Relaxed structures from a DFT study of SiH2(NHtBu)2 adsorbed on bare Ge(100), with buckled dimers (p(2×2))

They can include metastable forms and reference structures, such as a clean host or a free molecule. Learned potentials proposed many of the starting structures, and made any amorphous part.

A slab (C8Ge112H54N2Si), relaxed in r2SCAN+rVV10 with the first 64 atoms held:
177
Lattice="15.9997 0 0 0 15.9997 0 0 0 34" pbc="T T F"
H 0.804 2.013 5
H 3.196 1.987 5
H 4.804 1.987 5
H 7.196 2.013 5
H 8.804 2.013 5
H 11.196 1.987 5
H 12.804 1.987 5
H 15.196 2.013 5
H 0.8 6.009 5.007
H 3.2 5.991 5.007
H 4.8 5.991 5.007
H 7.199 6.009 5.007
H 8.8 6.009 5.007
H 11.199 5.991 5.007
H 12.8 5.991 5.007
H 15.199 6.009 5.007
H 0.804 10.013 5
H 3.196 9.987 5
H 4.804 9.987 5
H 7.196 10.013 5
H 8.804 10.013 5
H 11.196 9.987 5
H 12.804 9.987 5
H 15.196 10.013 5
H 0.8 14.009 5.007
H 3.2 13.991 5.007
H 4.8 13.991 5.007
H 7.199 14.009 5.007
H 8.8 14.009 5.007
H 11.199 13.991 5.007
H 12.8 13.991 5.007
H 15.199 14.009 5.007
Ge 2 2 5.938
Ge 6 2 5.938
Ge 10 2 5.938
Ge 14 2 5.938
Ge 2 6 5.938
Ge 6 6 5.938
Ge 10 6 5.938
Ge 14 6 5.938
Ge 2 10 5.938
Ge 6 10 5.938
Ge 10 10 5.938
Ge 14 10 5.938
Ge 2 14 5.938
Ge 6 14 5.938
Ge 10 14 5.938
Ge 14 14 5.938
Ge 2 0 7.353
Ge 6 0 7.353
Ge 10 0 7.353
Ge 14 0 7.353
Ge 2 4 7.353
Ge 6 4 7.353
Ge 10 4 7.353
Ge 14 4 7.353
Ge 2 8 7.353
Ge 6 8 7.353
Ge 10 8 7.353
Ge 14 8 7.353
Ge 2 12 7.353
Ge 6 12 7.353
Ge 10 12 7.353
Ge 14 12 7.353
Ge 0.002 0.01 8.76
Ge 8.003 0.012 8.764
Ge 3.999 0.062 8.764
Ge 11.996 0.063 8.771
Ge 0.002 3.932 8.761
Ge 8.001 3.928 8.768
Ge 4.002 3.98 8.767
Ge 11.997 3.983 8.77
Ge -0.001 8.007 8.761
Ge 8.002 8.013 8.759
Ge 3.997 8.06 8.755
Ge 12 8.07 8.761
Ge 0.002 11.93 8.756
Ge 8.004 11.942 8.758
Ge 3.994 11.991 8.753
Ge 11.999 12.004 8.763
Ge 0.004 5.962 10.083
Ge 4.007 6.03 10.079
Ge 8.007 5.968 10.078
Ge 12.004 6.037 10.079
Ge 0.006 13.962 10.071
Ge 4.004 14.026 10.079
Ge 8.018 13.969 10.084
Ge 11.979 14.037 10.108
Ge 3.983 10.032 10.242
Ge 0.006 1.966 10.268
Ge 4.016 2.024 10.281
Ge 8.002 1.962 10.284
Ge 11.983 2.026 10.289
Ge 7.999 9.973 10.254
Ge 11.998 10.045 10.256
Ge 15.991 9.964 10.26
Ge 6.008 14.006 11.436
Ge 2.008 5.994 11.471
Ge 6.01 6.004 11.467
Ge 10.005 6.018 11.471
Ge 14.003 6 11.473
Ge 2 13.991 11.469
Ge 9.99 14.042 11.52
Ge 14.01 13.988 11.45
Ge 2.008 1.994 11.732
Ge 14.003 2.005 11.722
Ge 1.989 9.994 11.713
Ge 5.978 10.013 11.681
Ge 10.001 10.04 11.712
Ge 13.994 10.006 11.72
Ge 6.011 1.973 11.761
Ge 9.986 1.987 11.78
Ge 5.84 7.949 13.031
Ge 10.148 7.959 13.038
Ge 6.101 12.088 12.998
Ge 5.919 15.835 13.046
Ge 13.9 15.905 13.029
Ge 1.874 4.083 13.069
Ge 6.138 4.099 13.063
Ge 9.871 4.111 13.074
Ge 14.131 4.087 13.071
Ge 2.124 7.913 13.057
Ge 13.869 7.921 13.061
Ge 1.83 12.068 13.061
Ge 9.821 12.101 13.083
Ge 14.108 12.091 13.055
Ge 2.135 15.903 13.071
Ge 10.09 15.894 13.146
Ge 15.996 7.017 13.849
Ge 7.993 7.127 13.785
Ge 3.969 12.952 13.795
Ge 11.97 12.984 13.829
Ge 4.003 4.991 13.854
Ge 12.004 5 13.855
Ge 0.01 15.003 13.855
Ge 7.983 15.083 14.233
Ge 8.004 4.782 14.634
Ge 4.019 15.31 14.62
Ge 12.06 15.357 14.635
Ge 0.004 4.628 14.679
Ge 3.998 7.392 14.671
Ge 11.996 7.396 14.671
Ge 7.91 12.523 14.682
Ge 15.972 12.609 14.68
H 5.883 1.479 15.13
H 8.263 2.134 15.115
Si 7.128 1.626 15.904
H 4.525 3.396 16.048
H 9.902 14.26 16.233
N 7.649 15.909 16.221
H 10.189 0.858 16.253
H 6.836 15.34 16.468
H 5.34 4.781 16.804
C 4.756 3.879 17.003
H 4.573 1.113 17.13
C 9.741 0.804 17.247
H 8.634 13.529 17.232
C 9.359 14.342 17.177
N 6.859 2.592 17.285
C 8.691 15.7 17.326
H 7.495 3.377 17.359
H 9.33 1.779 17.511
H 3.814 4.172 17.473
C 5.547 2.911 17.893
H 10.541 0.58 17.953
H 10.083 14.213 17.983
C 4.746 1.625 18.081
H 3.766 1.856 18.502
H 7.195 14.975 18.726
C 7.968 15.746 18.672
H 7.516 0.723 18.839
H 5.255 0.939 18.76
H 6.388 4.486 19.124
C 5.813 3.564 19.247
H 8.686 15.552 19.471
H 4.875 3.818 19.743
H 6.378 2.89 19.894

A slab (C8Ge112H54N2Si), relaxed in r2SCAN+rVV10 with the first 64 atoms held:
177
Lattice="15.9997 0 0 0 15.9997 0 0 0 34" pbc="T T F"
H 0.804 2.013 5
H 3.196 1.987 5
H 4.804 1.987 5
H 7.196 2.013 5
H 8.804 2.013 5
H 11.196 1.987 5
H 12.804 1.987 5
H 15.196 2.013 5
H 0.8 6.009 5.007
H 3.2 5.991 5.007
H 4.8 5.991 5.007
H 7.199 6.009 5.007
H 8.8 6.009 5.007
H 11.199 5.991 5.007
H 12.8 5.991 5.007
H 15.199 6.009 5.007
H 0.804 10.013 5
H 3.196 9.987 5
H 4.804 9.987 5
H 7.196 10.013 5
H 8.804 10.013 5
H 11.196 9.987 5
H 12.804 9.987 5
H 15.196 10.013 5
H 0.8 14.009 5.007
H 3.2 13.991 5.007
H 4.8 13.991 5.007
H 7.199 14.009 5.007
H 8.8 14.009 5.007
H 11.199 13.991 5.007
H 12.8 13.991 5.007
H 15.199 14.009 5.007
Ge 2 2 5.938
Ge 6 2 5.938
Ge 10 2 5.938
Ge 14 2 5.938
Ge 2 6 5.938
Ge 6 6 5.938
Ge 10 6 5.938
Ge 14 6 5.938
Ge 2 10 5.938
Ge 6 10 5.938
Ge 10 10 5.938
Ge 14 10 5.938
Ge 2 14 5.938
Ge 6 14 5.938
Ge 10 14 5.938
Ge 14 14 5.938
Ge 2 0 7.353
Ge 6 0 7.353
Ge 10 0 7.353
Ge 14 0 7.353
Ge 2 4 7.353
Ge 6 4 7.353
Ge 10 4 7.353
Ge 14 4 7.353
Ge 2 8 7.353
Ge 6 8 7.353
Ge 10 8 7.353
Ge 14 8 7.353
Ge 2 12 7.353
Ge 6 12 7.353
Ge 10 12 7.353
Ge 14 12 7.353
Ge 0.001 0.025 8.765
Ge 8 0.021 8.763
Ge 4 0.075 8.762
Ge 12 0.062 8.762
Ge -0.001 3.94 8.763
Ge 7.998 3.94 8.763
Ge 4.002 3.975 8.755
Ge 12 3.989 8.764
Ge 3.998 8.039 8.758
Ge 8.002 8.007 8.759
Ge 15.998 8.005 8.761
Ge 12.002 8.055 8.767
Ge 8 11.937 8.759
Ge 15.997 11.938 8.759
Ge 4.001 11.99 8.762
Ge 12.001 11.98 8.77
Ge 0.006 5.969 10.087
Ge 3.987 6.007 10.078
Ge 7.986 5.974 10.088
Ge 12.011 6.027 10.098
Ge 4.002 14.04 10.076
Ge 8.004 13.97 10.075
Ge 12.001 14.029 10.086
Ge 15.994 13.973 10.073
Ge 4.001 10.015 10.244
Ge 0.018 1.98 10.28
Ge 3.999 2.031 10.28
Ge 7.988 1.975 10.274
Ge 12.002 2.029 10.266
Ge 8.01 9.966 10.257
Ge 12.007 10.018 10.28
Ge 15.985 9.968 10.257
Ge 1.999 5.908 11.459
Ge 5.98 5.93 11.458
Ge 9.994 5.977 11.465
Ge 14.013 6 11.482
Ge 1.995 14.016 11.456
Ge 6.005 14.007 11.464
Ge 9.998 13.992 11.472
Ge 14.003 13.996 11.477
Ge 6 2.042 11.748
Ge 9.997 1.994 11.721
Ge 14.004 2.01 11.72
Ge 1.999 10.017 11.692
Ge 5.998 10.014 11.703
Ge 9.999 9.99 11.734
Ge 2.007 2.063 11.761
Ge 14.008 9.979 11.756
Ge 1.981 7.873 12.933
Ge 5.983 7.895 13
Ge 1.886 12.102 13.04
Ge 2.142 15.94 13.044
Ge 2.013 4.13 13.148
Ge 5.969 4.121 13.103
Ge 9.868 4.07 13.072
Ge 14.156 4.084 13.067
Ge 10.131 7.892 13.058
Ge 13.884 7.868 13.078
Ge 6.137 12.092 13.057
Ge 9.878 12.079 13.07
Ge 14.142 12.08 13.076
Ge 5.878 15.93 13.052
Ge 10.129 15.909 13.063
Ge 13.873 15.921 13.059
Ge 12.011 4.959 13.825
Ge 4.012 13.016 13.822
Ge 0.016 15.051 13.841
Ge 8.05 6.907 13.86
Ge 12.01 12.983 13.856
Ge 7.997 15.017 13.856
Ge 3.959 6.975 14.098
Ge 15.994 7.045 14.126
Ge 4.026 4.487 14.646
Ge 7.947 4.546 14.63
Ge 0.029 4.525 14.69
Ge 11.982 7.334 14.65
Ge 8.002 12.619 14.677
Ge 0.03 12.664 14.653
Ge 4.005 15.389 14.66
Ge 12.004 15.373 14.671
H 3.908 9.959 14.834
H 14.178 9.003 15.476
H 6.064 8.811 15.555
H 1.001 8.957 15.632
C 3.701 10.115 15.895
H 2.624 10.256 16.024
H 15.154 10.371 16.05
H 1.927 5.743 16.091
N 0.67 8.11 16.092
N 3.656 7.662 16.223
H 4.185 11.045 16.202
C 14.627 9.462 16.355
H 14.4 6.728 16.64
H 4.25 6.909 16.59
C 5.761 8.891 16.599
Si 2.011 7.085 16.679
C 4.245 8.969 16.735
H 6.211 9.796 17.009
H 13.818 9.752 17.026
H 6.164 8.033 17.145
C 15.565 8.505 17.073
C 14.843 7.235 17.499
H 15.513 6.533 18.003
H 0.705 10.125 17.966
H 1.932 6.985 18.149
H 14.039 7.487 18.191
C 3.894 9.163 18.209
C 0.143 9.243 18.282
H 2.822 9.282 18.363
H 4.381 10.068 18.576
H 4.242 8.322 18.812
H 0.777 8.609 18.901
H 15.317 9.59 18.906

A slab (C8Ge112H54N2Si), relaxed in r2SCAN+rVV10 with the first 64 atoms held:
177
Lattice="15.9997 0 0 0 15.9997 0 0 0 34" pbc="T T F"
H 0.804 2.013 5
H 3.196 1.987 5
H 4.804 1.987 5
H 7.196 2.013 5
H 8.804 2.013 5
H 11.196 1.987 5
H 12.804 1.987 5
H 15.196 2.013 5
H 0.8 6.009 5.007
H 3.2 5.991 5.007
H 4.8 5.991 5.007
H 7.199 6.009 5.007
H 8.8 6.009 5.007
H 11.199 5.991 5.007
H 12.8 5.991 5.007
H 15.199 6.009 5.007
H 0.804 10.013 5
H 3.196 9.987 5
H 4.804 9.987 5
H 7.196 10.013 5
H 8.804 10.013 5
H 11.196 9.987 5
H 12.804 9.987 5
H 15.196 10.013 5
H 0.8 14.009 5.007
H 3.2 13.991 5.007
H 4.8 13.991 5.007
H 7.199 14.009 5.007
H 8.8 14.009 5.007
H 11.199 13.991 5.007
H 12.8 13.991 5.007
H 15.199 14.009 5.007
Ge 2 2 5.938
Ge 6 2 5.938
Ge 10 2 5.938
Ge 14 2 5.938
Ge 2 6 5.938
Ge 6 6 5.938
Ge 10 6 5.938
Ge 14 6 5.938
Ge 2 10 5.938
Ge 6 10 5.938
Ge 10 10 5.938
Ge 14 10 5.938
Ge 2 14 5.938
Ge 6 14 5.938
Ge 10 14 5.938
Ge 14 14 5.938
Ge 2 0 7.353
Ge 6 0 7.353
Ge 10 0 7.353
Ge 14 0 7.353
Ge 2 4 7.353
Ge 6 4 7.353
Ge 10 4 7.353
Ge 14 4 7.353
Ge 2 8 7.353
Ge 6 8 7.353
Ge 10 8 7.353
Ge 14 8 7.353
Ge 2 12 7.353
Ge 6 12 7.353
Ge 10 12 7.353
Ge 14 12 7.353
Ge 0.001 0.013 8.764
Ge 8 0.013 8.763
Ge 4 0.065 8.762
Ge 12 0.068 8.762
Ge 0.001 3.941 8.765
Ge 8 3.941 8.764
Ge 4 3.991 8.762
Ge 12 3.992 8.761
Ge -0.001 8.01 8.762
Ge 8.003 8.011 8.761
Ge 4 8.059 8.762
Ge 12 8.069 8.76
Ge 0 11.932 8.763
Ge 8.001 11.931 8.761
Ge 3.999 11.98 8.757
Ge 12 11.992 8.764
Ge 0.01 5.972 10.091
Ge 4.004 6.031 10.088
Ge 8 5.973 10.088
Ge 12.001 6.037 10.079
Ge 0.001 13.964 10.082
Ge 3.999 14.024 10.068
Ge 8.002 13.963 10.078
Ge 12.002 14.038 10.086
Ge 0.004 1.971 10.269
Ge 4 2.034 10.266
Ge 7.997 1.971 10.266
Ge 11.998 2.036 10.267
Ge 0.002 9.964 10.269
Ge 3.999 10.027 10.264
Ge 7.999 9.964 10.267
Ge 12 10.036 10.268
Ge 2.006 5.985 11.479
Ge 6.006 5.985 11.472
Ge 10.006 6.006 11.471
Ge 13.999 6.008 11.465
Ge 2.007 13.992 11.463
Ge 5.995 13.987 11.454
Ge 9.999 14.004 11.475
Ge 14.003 14.004 11.477
Ge 2.002 2.006 11.733
Ge 5.998 2.007 11.728
Ge 9.997 2.006 11.726
Ge 14 2.001 11.725
Ge 2.002 9.979 11.729
Ge 5.998 9.979 11.726
Ge 10.001 10.001 11.728
Ge 13.999 10.001 11.729
Ge 6.115 4.102 13.048
Ge 2.122 15.906 13.043
Ge 5.869 15.901 13.03
Ge 1.887 4.1 13.057
Ge 9.866 4.09 13.066
Ge 14.113 4.091 13.053
Ge 2.157 7.895 13.076
Ge 5.848 7.896 13.07
Ge 10.133 7.917 13.068
Ge 13.865 7.914 13.067
Ge 1.862 12.074 13.056
Ge 6.137 12.074 13.051
Ge 9.869 12.089 13.069
Ge 14.129 12.088 13.071
Ge 10.128 15.92 13.066
Ge 13.866 15.92 13.071
Ge 0.006 7.026 13.828
Ge 7.993 7.023 13.825
Ge 4 12.95 13.834
Ge 7.996 15.016 13.842
Ge 11.991 4.99 13.859
Ge 11.998 12.989 13.856
Ge 15.996 15.018 13.857
Ge 4.007 4.891 14.048
Ge 7.987 4.65 14.646
Ge 15.987 4.651 14.628
Ge 3.997 15.339 14.622
Ge 4.006 7.38 14.735
Ge 11.999 7.383 14.686
Ge 0.003 12.623 14.684
Ge 7.994 12.625 14.679
Ge 11.995 15.381 14.682
H 4.141 4.098 15.643
H 7.466 1.885 15.742
H 0.057 1.59 15.994
H 1.871 3.187 15.999
H 6.987 0.219 16.133
H 1.231 0.271 16.208
H 4.77 1.079 16.459
C 7.365 1.159 16.552
C 0.608 1.001 16.734
N 2.403 2.644 16.674
Si 3.99 3.173 16.937
H 8.351 0.97 16.981
N 5.081 1.895 16.986
H 15.885 0.468 17.355
H 7.01 3.743 17.48
C 6.391 1.667 17.619
C 1.497 1.911 17.586
H 0.054 3.527 17.668
H 2.927 0.338 18.033
H 4.293 4.166 17.991
C 6.919 2.957 18.233
H 5.822 15.677 18.272
C 0.629 2.907 18.359
C 2.307 1.064 18.56
C 6.225 0.597 18.702
H 7.91 2.78 18.653
H 15.931 2.386 19.018
H 6.27 3.309 19.037
H 1.254 3.565 18.967
H 7.188 0.364 19.163
H 1.63 0.527 19.225
H 2.958 1.686 19.182
H 5.541 0.942 19.479

A slab (C8Ge112H54N2Si), relaxed in r2SCAN+rVV10 with the first 64 atoms held:
177
Lattice="15.9997 0 0 0 15.9997 0 0 0 34" pbc="T T F"
H 0.804 2.013 5
H 3.196 1.987 5
H 4.804 1.987 5
H 7.196 2.013 5
H 8.804 2.013 5
H 11.196 1.987 5
H 12.804 1.987 5
H 15.196 2.013 5
H 0.8 6.009 5.007
H 3.2 5.991 5.007
H 4.8 5.991 5.007
H 7.199 6.009 5.007
H 8.8 6.009 5.007
H 11.199 5.991 5.007
H 12.8 5.991 5.007
H 15.199 6.009 5.007
H 0.804 10.013 5
H 3.196 9.987 5
H 4.804 9.987 5
H 7.196 10.013 5
H 8.804 10.013 5
H 11.196 9.987 5
H 12.804 9.987 5
H 15.196 10.013 5
H 0.8 14.009 5.007
H 3.2 13.991 5.007
H 4.8 13.991 5.007
H 7.199 14.009 5.007
H 8.8 14.009 5.007
H 11.199 13.991 5.007
H 12.8 13.991 5.007
H 15.199 14.009 5.007
Ge 2 2 5.938
Ge 6 2 5.938
Ge 10 2 5.938
Ge 14 2 5.938
Ge 2 6 5.938
Ge 6 6 5.938
Ge 10 6 5.938
Ge 14 6 5.938
Ge 2 10 5.938
Ge 6 10 5.938
Ge 10 10 5.938
Ge 14 10 5.938
Ge 2 14 5.938
Ge 6 14 5.938
Ge 10 14 5.938
Ge 14 14 5.938
Ge 2 0 7.353
Ge 6 0 7.353
Ge 10 0 7.353
Ge 14 0 7.353
Ge 2 4 7.353
Ge 6 4 7.353
Ge 10 4 7.353
Ge 14 4 7.353
Ge 2 8 7.353
Ge 6 8 7.353
Ge 10 8 7.353
Ge 14 8 7.353
Ge 2 12 7.353
Ge 6 12 7.353
Ge 10 12 7.353
Ge 14 12 7.353
Ge 0.001 0.011 8.765
Ge 8.001 0.01 8.761
Ge 3.999 0.062 8.768
Ge 12 0.059 8.764
Ge 0.001 3.927 8.769
Ge 8.002 3.931 8.762
Ge 3.996 3.98 8.771
Ge 12.002 3.978 8.767
Ge 0.003 8.014 8.758
Ge 7.999 8.008 8.762
Ge 4.003 8.07 8.756
Ge 11.996 8.061 8.753
Ge 0.003 11.946 8.762
Ge 8 11.933 8.758
Ge 3.998 12.006 8.767
Ge 11.995 11.989 8.755
Ge 0.007 5.97 10.074
Ge 4.007 6.038 10.072
Ge 8.003 5.962 10.084
Ge 12.001 6.031 10.072
Ge 0.007 13.973 10.092
Ge 3.973 14.043 10.111
Ge 7.998 13.964 10.077
Ge 11.998 14.024 10.082
Ge 11.988 10.029 10.245
Ge 0.002 1.96 10.286
Ge 3.984 2.02 10.289
Ge 8.005 1.965 10.269
Ge 12.014 2.02 10.28
Ge 0.004 9.972 10.254
Ge 4.006 10.041 10.252
Ge 7.994 9.966 10.261
Ge 2.009 6.02 11.46
Ge 6.001 6.001 11.472
Ge 10.007 5.997 11.47
Ge 14.003 6.014 11.455
Ge 6 13.995 11.462
Ge 9.995 13.993 11.47
Ge 13.995 14.012 11.451
Ge 1.981 14.058 11.52
Ge 6.003 2.002 11.725
Ge 10.008 1.993 11.733
Ge 2.012 10.026 11.705
Ge 5.997 10.009 11.724
Ge 9.993 9.996 11.713
Ge 13.987 10.002 11.685
Ge 1.987 1.97 11.778
Ge 14.008 1.972 11.762
Ge 1.89 4.102 13.042
Ge 14.141 4.108 13.041
Ge 2.154 7.949 13.042
Ge 13.857 7.937 13.039
Ge 1.866 12.101 13.047
Ge 14.121 12.077 13.002
Ge 5.88 15.911 13.047
Ge 6.137 4.086 13.069
Ge 9.885 4.084 13.068
Ge 5.875 7.921 13.061
Ge 10.132 7.917 13.056
Ge 6.119 12.094 13.067
Ge 9.847 12.072 13.058
Ge 13.908 15.843 13.065
Ge 10.124 15.903 13.074
Ge 2.059 15.892 13.177
Ge 12.013 4.998 13.848
Ge 8.004 7.019 13.847
Ge 0.01 7.091 13.797
Ge 11.993 12.94 13.802
Ge 3.989 12.999 13.847
Ge 4.011 4.994 13.852
Ge 7.995 15.005 13.86
Ge 15.942 15.054 14.259
Ge 0.024 4.726 14.605
Ge 15.968 12.48 14.643
Ge 12.004 15.295 14.626
Ge 8.012 4.63 14.674
Ge 4.004 7.389 14.672
Ge 12.003 7.397 14.672
Ge 7.99 12.611 14.681
Ge 4.035 15.379 14.665
H 15.147 1.906 14.781
H 12.942 2.634 15.526
Si 15.711 1.688 16.125
H 1.17 1.905 16.215
H 14.513 15.696 16.217
N 15.522 15.876 16.245
H 1.478 13.892 16.368
C 12.649 2.373 16.547
H 13.775 4.869 16.452
H 12.657 1.283 16.637
H 11.618 2.701 16.693
H 14.983 13.323 16.937
H 2.127 15.458 16.883
C 1.471 14.633 17.169
N 14.951 2.589 17.347
C 13.476 4.549 17.453
C 0.067 15.134 17.473
C 13.561 3.026 17.574
H 12.459 4.898 17.643
C 15.099 13.999 17.786
H 15.582 3.004 18.02
H 1.893 14.163 18.059
H 14.117 14.397 18.059
H 14.142 5.036 18.169
H 0.865 0.858 18.558
H 15.472 13.414 18.628
C 0.149 0.047 18.7
H 15.182 0.474 18.959
C 13.127 2.601 18.98
H 13.122 1.513 19.071
H 12.122 2.967 19.199
H 0.5 15.446 19.541
H 13.807 3.008 19.733

A slab (C8Ge112H54N2Si), relaxed in r2SCAN+rVV10 with the first 64 atoms held:
177
Lattice="15.9997 0 0 0 15.9997 0 0 0 34" pbc="T T F"
H 0.804 2.013 5
H 3.196 1.987 5
H 4.804 1.987 5
H 7.196 2.013 5
H 8.804 2.013 5
H 11.196 1.987 5
H 12.804 1.987 5
H 15.196 2.013 5
H 0.8 6.009 5.007
H 3.2 5.991 5.007
H 4.8 5.991 5.007
H 7.199 6.009 5.007
H 8.8 6.009 5.007
H 11.199 5.991 5.007
H 12.8 5.991 5.007
H 15.199 6.009 5.007
H 0.804 10.013 5
H 3.196 9.987 5
H 4.804 9.987 5
H 7.196 10.013 5
H 8.804 10.013 5
H 11.196 9.987 5
H 12.804 9.987 5
H 15.196 10.013 5
H 0.8 14.009 5.007
H 3.2 13.991 5.007
H 4.8 13.991 5.007
H 7.199 14.009 5.007
H 8.8 14.009 5.007
H 11.199 13.991 5.007
H 12.8 13.991 5.007
H 15.199 14.009 5.007
Ge 2 2 5.938
Ge 6 2 5.938
Ge 10 2 5.938
Ge 14 2 5.938
Ge 2 6 5.938
Ge 6 6 5.938
Ge 10 6 5.938
Ge 14 6 5.938
Ge 2 10 5.938
Ge 6 10 5.938
Ge 10 10 5.938
Ge 14 10 5.938
Ge 2 14 5.938
Ge 6 14 5.938
Ge 10 14 5.938
Ge 14 14 5.938
Ge 2 0 7.353
Ge 6 0 7.353
Ge 10 0 7.353
Ge 14 0 7.353
Ge 2 4 7.353
Ge 6 4 7.353
Ge 10 4 7.353
Ge 14 4 7.353
Ge 2 8 7.353
Ge 6 8 7.353
Ge 10 8 7.353
Ge 14 8 7.353
Ge 2 12 7.353
Ge 6 12 7.353
Ge 10 12 7.353
Ge 14 12 7.353
Ge -0.001 0.013 8.766
Ge 8.001 0.015 8.765
Ge 4.001 0.07 8.763
Ge 12 0.066 8.764
Ge -0.002 3.938 8.767
Ge 8 3.939 8.765
Ge 4 3.992 8.762
Ge 12 3.989 8.763
Ge 0.003 8.007 8.759
Ge 7.996 8.01 8.757
Ge 4 8.069 8.759
Ge 12 8.059 8.759
Ge 0 11.932 8.762
Ge 7.998 11.932 8.76
Ge 4.001 11.994 8.763
Ge 12.003 11.985 8.76
Ge 4 6.038 10.079
Ge 8 5.975 10.084
Ge 12.001 6.031 10.084
Ge 15.995 5.971 10.089
Ge 0.003 13.965 10.083
Ge 4.005 14.039 10.085
Ge 8.003 13.964 10.078
Ge 12.01 14.029 10.078
Ge 3.999 2.036 10.27
Ge 8.005 1.972 10.274
Ge 11.998 2.032 10.272
Ge 15.991 1.969 10.277
Ge 0.003 9.96 10.26
Ge 3.999 10.037 10.263
Ge 7.996 9.962 10.259
Ge 12 10.027 10.259
Ge 2.004 6.007 11.469
Ge 5.996 6.008 11.469
Ge 9.996 5.991 11.463
Ge 13.999 5.981 11.473
Ge 2.003 14.003 11.473
Ge 6.008 14.005 11.477
Ge 10.008 13.981 11.457
Ge 14.005 13.989 11.48
Ge 1.996 2.003 11.73
Ge 6.001 2.005 11.731
Ge 10.003 2.004 11.742
Ge 13.99 2.001 11.746
Ge 2.002 10 11.724
Ge 5.997 10.004 11.723
Ge 9.996 9.975 11.711
Ge 14.004 9.97 11.714
Ge 9.88 4.116 13.046
Ge 9.854 12.057 13.042
Ge 10.117 15.887 13.04
Ge 1.87 4.092 13.062
Ge 6.121 4.095 13.066
Ge 14.11 4.104 13.06
Ge 2.134 7.918 13.065
Ge 5.86 7.922 13.063
Ge 10.15 7.901 13.059
Ge 13.849 7.896 13.064
Ge 14.149 12.05 13.05
Ge 1.874 12.086 13.063
Ge 6.13 12.087 13.067
Ge 2.118 15.915 13.069
Ge 5.862 15.921 13.074
Ge 13.855 15.905 13.08
Ge 8.001 7.038 13.816
Ge 15.994 7.024 13.822
Ge 12.002 12.901 13.806
Ge 3.994 4.993 13.86
Ge 4.001 12.987 13.854
Ge 7.989 15.011 13.855
Ge 15.989 15.012 13.86
Ge 11.995 4.935 14.028
Ge 8.004 4.67 14.635
Ge 15.994 4.654 14.644
Ge 11.967 15.263 14.637
Ge 3.998 7.388 14.684
Ge 11.998 7.414 14.728
Ge 0.001 12.615 14.676
Ge 8.005 12.613 14.681
Ge 3.99 15.378 14.681
H 11.44 1.976 14.895
H 12.054 4.19 15.698
H 8.328 1.926 15.789
H 9.539 0.657 16.065
Si 11.712 2.711 16.151
H 13.325 1.111 16.282
C 8.773 1.273 16.545
H 15.682 2.404 16.482
N 13.072 1.951 16.792
H 7.995 0.608 16.931
H 9.93 3.954 16.919
H 15.456 0.792 17.195
N 10.382 3.076 17.154
H 14.266 4.34 17.276
C 15.418 1.868 17.395
C 9.388 2.101 17.682
H 7.786 3.559 17.681
C 14.023 2.27 17.873
H 10.893 0.621 18.202
H 0.167 2.093 18.157
C 13.966 3.767 18.157
C 8.299 2.901 18.388
H 12.957 4.068 18.451
C 10.07 1.163 18.672
H 7.559 2.229 18.826
H 13.628 0.413 18.924
H 9.353 0.431 19.046
H 14.642 4.022 18.975
C 13.672 1.483 19.138
H 8.729 3.511 19.185
H 10.465 1.726 19.519
H 12.704 1.795 19.528
H 14.426 1.648 19.91
